Relaxed point defects in Y2Mo4O15 (P21/c)

Each is one defect in a periodic cell, named by the atoms that it adds and removes. Nearby atoms may have rearranged, and its site needn't be the most stable one. Unless it was free, the lattice is the bulk crystal's, which may come from another functional.

Ra in place of one Y atom (Mo16O60RaY7, charge -1), loosely relaxed in r2SCAN:
84
Lattice="-4.0091 0 -10.2215 6.8183 -9.6052 0.0137 -6.8183 -9.6052 -0.0137" pbc="T T T"
Mo -6.951 -7.127 -10.143
O -3.919 -0.097 -10.058
Mo -0.018 -7.09 -9.99
O -2.323 -3.348 -9.403
O -2.347 -13.072 -9.33
O -6.897 -11.234 -9.194
O -0.172 -11.244 -9.177
O -1.061 -15.629 -9.137
O -6.095 -8.286 -9.108
O 0.784 -8.376 -9.018
O -3.585 -6.917 -8.88
O -0.79 -5.924 -8.925
O -3.719 -16.536 -8.706
Mo -3.568 -8.652 -8.709
Mo -3.638 -18.274 -8.545
O -1.914 -9.066 -8.372
O -8.762 -8.967 -8.275
O -4.974 -4.612 -8.18
O -4.975 -14.121 -8.015
Y -2.637 -5.067 -7.988
Y -2.684 -14.677 -7.862
Y -6.73 -9.757 -7.454
Y 0.08 -9.859 -7.405
O -4.441 -9.229 -7.315
O 2.348 -9.297 -7.126
O -0.621 -13.924 -6.937
O -0.687 -4.02 -6.918
Mo 1.071 -13.536 -6.756
Mo -5.799 -13.336 -6.696
O 1.102 -11.793 -6.705
O -5.623 -11.609 -6.691
O -3.318 -3.613 -6.46
O -3.292 -13.112 -6.255
O -8.311 -10.843 -6.254
O -6.875 -7.924 -6.153
O -2.549 -6.5 -6.208
O -2.537 -16.062 -6.104
O -1.538 -10.83 -6.143
O -0.298 -8.194 -5.907
Mo -2.38 -2.507 -5.387
Mo -2.486 -11.94 -5.179
O -5.34 -4.807 -5.171
Mo -1.281 -16.802 -5.101
O -5.463 -14.076 -5.024
Mo -1.525 -7.301 -5.014
O 3.164 -11.406 -4.471
O -3.706 -11.071 -4.253
O -1.994 -18.056 -4.181
O -1.347 -3.291 -4.183
O -0.567 -15.596 -3.972
O -1.441 -12.772 -4.036
O -2.467 -8.4 -4.012
O 1.652 -7.196 -3.963
O -0.759 -6.074 -3.993
O -5.084 -7.447 -3.602
Mo 1.791 -5.544 -3.554
Mo -5.055 -5.704 -3.548
O -3.373 -5.336 -3.294
O -3.329 -14.897 -3.248
O 0.06 -10.172 -3.011
Ra 2.656 -9.357 -2.968
O -6.371 -9.861 -2.921
Y -4.11 -9.389 -2.797
Y -1.339 -14.229 -2.27
Y -1.384 -4.567 -2.324
O 0.968 -14.631 -2.131
O 0.893 -5.095 -2.123
O -2.257 -10.282 -1.644
O 4.855 -10.131 -1.583
Mo -0.55 -10.658 -1.484
O -0.353 -2.701 -1.5
Mo -0.306 -0.956 -1.48
O -0.505 -12.388 -1.275
O -4.815 -10.929 -1.184
O -3.033 -13.229 -1.066
O 3.794 -13.178 -1.098
O 1.827 -11.065 -1.057
O -4.026 -7.99 -1.013
O -1.759 -6.263 -0.892
O -1.649 -15.911 -0.842
O 2.745 -7.749 -0.764
Mo -3.934 -12.071 -0.123
Mo 2.805 -12.145 -0.07
O -0.023 -9.542 -0.048

Ra in place of one Y atom (Mo16O60RaY7, charge +1), loosely relaxed in r2SCAN:
84
Lattice="-4.0091 0 -10.2215 6.8183 -9.6052 0.0137 -6.8183 -9.6052 -0.0137" pbc="T T T"
Mo -6.824 -7.095 -10.107
O -3.937 -0.104 -9.855
O -1.253 -6.364 -9.74
O -2.362 -3.541 -9.529
O -2.424 -12.831 -9.364
O -0.146 -11.119 -9.34
O -7.171 -11.231 -9.175
O -7.779 -5.974 -9.168
O 0.596 -8.255 -9.095
O -6.087 -8.318 -9.023
O -3.64 -16.494 -8.743
Mo -3.709 -8.78 -8.604
O -3.759 -7.037 -8.473
Mo -3.606 -18.195 -8.421
O -2.02 -9.137 -8.361
O -4.866 -4.5 -8.185
O -4.832 -14.138 -8.087
Y -2.57 -14.551 -7.95
O -8.781 -8.948 -8.033
Y -2.577 -5.205 -8.038
Y 0.007 -9.866 -7.5
Y -6.799 -9.911 -7.355
O -4.516 -9.597 -7.293
O -0.527 -4.584 -7.152
O -0.549 -13.708 -7.056
O 2.215 -9.066 -7.03
Mo 1.141 -13.422 -6.792
Mo -5.749 -13.665 -6.696
O 1.262 -11.663 -6.671
O -5.886 -11.939 -6.592
O -3.101 -3.701 -6.458
O -2.277 -15.959 -6.242
O -3.355 -13.114 -6.211
O -1.523 -10.874 -6.172
O -2.181 -6.51 -6.037
O -1.572 -1.273 -5.993
O -6.854 -8.148 -5.945
O -0.134 -8.398 -5.653
Mo -2.2 -2.743 -5.25
Mo -2.539 -11.91 -5.183
O -5.32 -4.75 -5.231
Mo -1.255 -16.804 -5.077
O 1.498 -5.089 -5.112
Mo -1.295 -7.372 -4.804
O -0.94 -3.645 -4.396
O -3.727 -10.97 -4.281
O -2.288 -17.872 -4.21
Ra 2.272 -9.606 -4.057
O -1.533 -12.771 -4.018
O 3.48 -11.932 -3.998
O -0.538 -15.607 -3.932
O -2.394 -8.37 -3.893
O -4.957 -7.356 -3.637
O -0.363 -6.298 -3.632
Mo -4.959 -5.626 -3.597
O -3.249 -5.273 -3.386
Mo 1.642 -5.531 -3.306
O -3.475 -14.973 -3.108
O -0.126 -10.051 -3.051
O -6.453 -9.421 -2.762
Y -4.137 -9.352 -2.742
O 1.619 -7.263 -2.392
Y -1.295 -14.173 -2.281
Y -1.462 -4.411 -2.275
O 0.93 -4.367 -2.257
O 1.048 -14.559 -2.191
O 2.796 -7.904 -1.846
O -0.925 -2.171 -1.74
Mo -0.607 -10.588 -1.495
O -2.337 -10.298 -1.549
Mo -0.487 -0.521 -1.401
O -0.467 -12.316 -1.322
O 1.92 -10.948 -1.303
O 4.836 -9.2 -1.306
O -5.035 -10.959 -1.238
O 3.686 -13.232 -1.055
O -3.024 -13.131 -1.137
O -3.902 -7.932 -0.992
O -1.655 -15.924 -0.864
O -1.624 -6.192 -0.837
Mo 3.932 -7.397 -0.27
Mo -4.073 -12.088 -0.199
Mo 2.752 -12.018 -0.184
O -0.022 -9.502 -0.066

Ra in place of one Y atom (Mo16O60RaY7, charge +3, atomic moments summing to 1.7 μB), loosely relaxed in r2SCAN:
84
Lattice="-4.0091 0 -10.2215 6.8183 -9.6052 0.0137 -6.8183 -9.6052 -0.0137" pbc="T T T"
O 2.669 -9.684 -10.158
Mo -0.14 -7.254 -10.186
Mo -6.927 -7.242 -10.098
O -0.322 -11.118 -9.488
O -2.103 -3.278 -9.471
O -2.337 -13.055 -9.331
O -1.011 -6.059 -9.282
O -7.917 -6.128 -9.198
O -6.76 -11.231 -9.078
O 0.738 -8.244 -9.016
O -6.082 -8.327 -8.949
O -3.663 -16.593 -8.683
Mo -3.662 -18.314 -8.582
Mo -3.706 -8.575 -8.577
O -3.744 -6.843 -8.623
O -1.99 -8.929 -8.444
O -8.829 -9.156 -8.325
O -4.862 -4.35 -8.223
O -4.821 -14.055 -8.09
Y -2.6 -4.99 -7.949
Y -2.606 -14.709 -7.803
Y -0.082 -9.896 -7.542
Y -6.728 -9.838 -7.245
O -4.428 -9.254 -7.157
O 2.266 -9.302 -7.182
O -0.54 -13.87 -7.055
O -0.596 -4.12 -7.134
Mo 1.119 -13.441 -6.772
Mo -5.739 -13.448 -6.74
O 1.074 -11.681 -6.616
O -5.62 -11.721 -6.541
O -3.245 -3.592 -6.33
O -1.616 -10.827 -6.215
O -2.206 -6.444 -6.223
O -2.533 -16.165 -6.07
O -3.201 -13.201 -6.149
O -1.517 -1.244 -5.997
O -6.951 -8.117 -5.918
O -0.109 -8.353 -5.824
O -5.341 -4.857 -5.255
O 1.407 -4.893 -5.223
Mo -2.211 -2.653 -5.177
Mo -2.43 -11.958 -5.148
Mo -1.364 -16.894 -4.956
Mo -1.333 -7.35 -4.999
Ra 2.181 -9.505 -4.358
O -0.988 -3.58 -4.304
O -3.65 -11.115 -4.18
O -2.431 -8.409 -4.114
O -2.208 -18.015 -3.96
O -1.231 -12.655 -4.049
O -0.587 -15.634 -3.933
O 3.534 -11.72 -3.924
O -0.571 -6.277 -3.825
O -5.039 -7.448 -3.614
Mo -4.982 -5.702 -3.63
Mo 1.867 -5.343 -3.468
O -3.286 -5.359 -3.423
O 2.04 -7.034 -3.301
O -3.334 -14.331 -3.241
O -6.51 -9.737 -2.853
O -0.125 -9.741 -2.919
Y -3.99 -9.316 -2.925
Y -1.208 -14.187 -2.366
Y -1.405 -4.641 -2.318
O 1.066 -14.585 -2.22
O 0.886 -4.668 -2.165
O -0.821 -2.431 -1.618
O -2.267 -10.555 -1.488
O 1.569 -11.185 -1.362
O -4.81 -11.11 -1.353
Mo -6.591 -10.692 -1.441
Mo -0.488 -10.502 -1.444
O -0.311 -12.339 -1.284
O -1.867 -16.058 -1.053
O 3.675 -13.298 -1.091
O 3.202 -8.881 -1.097
O -3.93 -8.225 -0.964
O 2.24 -7.954 -0.974
O -1.758 -6.36 -0.86
O -2.631 -13.296 -0.757
Mo 2.666 -12.186 -0.227
Mo -3.627 -12.067 -0.091
O -0.078 -9.448 -0.007

Ra in place of one Y atom (Mo16O60RaY7, charge +2, atomic moments summing to 0.8 μB), loosely relaxed in r2SCAN:
84
Lattice="-4.0091 0 -10.2215 6.8183 -9.6052 0.0137 -6.8183 -9.6052 -0.0137" pbc="T T T"
O -4.094 -9.603 -10.151
O 2.659 -9.669 -10.096
Mo -6.933 -7.2 -10.117
Mo -0.071 -7.224 -10.114
O -2.16 -3.225 -9.451
O -2.359 -12.941 -9.361
O -0.187 -11.101 -9.41
O -7.896 -6.065 -9.21
O -0.975 -6.024 -9.248
O -6.724 -11.324 -9.034
O -6.102 -8.3 -8.984
O 0.781 -8.204 -8.927
O -3.682 -6.886 -8.77
O -3.63 -16.573 -8.672
Mo -3.641 -8.625 -8.629
Mo -3.637 -18.294 -8.537
O -1.924 -8.955 -8.443
O -8.8 -9.147 -8.326
O -4.883 -4.391 -8.213
O -4.864 -14.045 -8.11
Y -2.626 -5.006 -7.986
Y -2.612 -14.612 -7.891
Y -0.035 -9.917 -7.518
Y -6.689 -9.828 -7.287
O -4.407 -9.238 -7.194
O -0.558 -13.803 -7.064
O 2.319 -9.269 -7.114
O -0.625 -4.111 -7.115
Mo 1.113 -13.444 -6.763
Mo -5.76 -13.441 -6.742
O 1.129 -11.687 -6.57
O -5.625 -11.718 -6.515
O -2.247 -6.485 -6.267
O -3.252 -3.63 -6.343
O -3.238 -13.165 -6.191
O -1.582 -10.831 -6.193
O -2.485 -16.071 -6.138
O -1.496 -1.268 -6.077
O -6.968 -8.123 -5.944
O -0.109 -8.341 -5.797
O -5.385 -4.887 -5.263
Mo -2.431 -11.97 -5.161
O 1.405 -4.901 -5.241
Mo -2.194 -2.659 -5.237
Mo -1.389 -16.878 -5.01
Mo -1.357 -7.341 -5.013
O -0.975 -3.556 -4.326
O -3.628 -11.125 -4.162
Ra 2.102 -9.568 -4.215
O -2.3 -17.993 -4.065
O -1.261 -12.751 -4.099
O -2.417 -8.405 -4.087
O 3.563 -11.712 -3.983
O -0.602 -15.682 -3.922
O -0.614 -6.229 -3.868
O -5.02 -7.49 -3.636
Mo -5.008 -5.745 -3.636
Mo 1.811 -5.362 -3.469
O -3.316 -5.362 -3.45
O 1.932 -7.054 -3.281
O -3.37 -14.402 -3.234
O -0.205 -10.032 -2.931
Y -3.945 -9.34 -2.87
O -6.54 -9.668 -2.805
Y -1.244 -14.214 -2.353
Y -1.465 -4.584 -2.334
O 1.043 -14.664 -2.214
O 0.841 -4.65 -2.182
O -0.827 -2.393 -1.624
Mo -0.54 -10.698 -1.395
Mo -6.614 -10.646 -1.41
O -2.353 -10.57 -1.396
O -0.393 -12.426 -1.333
O -4.85 -11.093 -1.338
O 1.77 -11.005 -1.264
O 3.671 -13.219 -1.152
O 3.405 -8.798 -1.163
O -1.777 -16.021 -0.954
O -3.975 -8.163 -0.964
O 2.366 -7.98 -0.93
O -1.77 -6.332 -0.901
O -2.767 -13.357 -0.762
Mo 2.727 -12.071 -0.217
Mo -3.645 -12.061 -0.078
